Relaxed point defects in Nd12ScMg45 (R3m)

Each is one defect in a periodic cell, named by the atoms that it adds and removes. Nearby atoms may have rearranged, and its site needn't be the most stable one. Unless it was free, the lattice is the bulk crystal's, which may come from another functional.

One interstitial H atom (HMg45Nd12Sc, net moment 1.2 μB), relaxed in r2SCAN with the lattice free:
59
Lattice="5.1018 8.8365 0 5.1018 -8.8365 0 0 23.5641 -16.6627" pbc="T T T"
Mg 5.114 26.502 -15.514
Mg 5.114 18.742 -15.252
Mg 3.495 21.546 -15.252
Mg 6.733 21.546 -15.252
Nd 3.155 15.851 -15.046
Nd 0.012 21.295 -15.046
Nd 1.971 24.688 -15.046
H 5.114 14.72 -14.454
Mg 2.473 19.086 -13.514
Mg 7.755 19.086 -13.514
Mg 5.114 23.661 -13.514
Mg 5.114 20.611 -12.621
Mg 0.012 17.666 -12.477
Mg 5.114 17.704 -12.489
Mg 2.596 22.065 -12.489
Mg 7.632 22.065 -12.489
Sc 5.114 14.72 -12.421
Mg 5.114 11.685 -11.522
Mg 2.486 16.238 -11.522
Mg 7.742 16.238 -11.522
Nd 2.02 10.615 -9.97
Nd 0.012 14.093 -9.97
Nd 3.106 19.452 -9.97
Mg 3.499 13.788 -9.745
Mg 6.729 13.788 -9.745
Mg 5.114 16.585 -9.745
Mg 5.114 8.829 -9.485
Mg 2.56 7.355 -8.327
Mg 5.114 11.778 -8.327
Mg 2.566 16.191 -8.327
Mg 5.114 14.72 -7.183
Mg 5.114 6.959 -6.908
Mg 3.495 9.764 -6.908
Mg 6.733 9.764 -6.908
Nd 3.075 4.116 -6.652
Nd 0.012 9.42 -6.652
Nd 2.052 12.952 -6.652
Mg 2.484 7.311 -5.166
Mg 7.744 7.311 -5.166
Mg 5.114 11.866 -5.166
Mg 5.114 8.829 -4.284
Mg 2.564 1.466 -4.162
Mg 0.012 5.884 -4.166
Mg 5.114 5.882 -4.162
Mg 2.562 10.302 -4.162
Mg 5.114 2.938 -4.053
Mg 5.114 -0.1 -3.152
Mg 2.483 4.457 -3.152
Mg 7.745 4.457 -3.152
Nd 3.08 7.655 -1.674
Nd 7.148 7.655 -1.674
Nd 5.114 11.178 -1.674
Mg 3.505 2.009 -1.423
Mg 6.723 2.009 -1.423
Mg 5.114 4.796 -1.423
Mg 5.114 -2.953 -1.149
Mg 2.564 -4.425 -0.005
Mg 5.114 -0.009 -0.005
Mg 2.562 4.412 -0.005
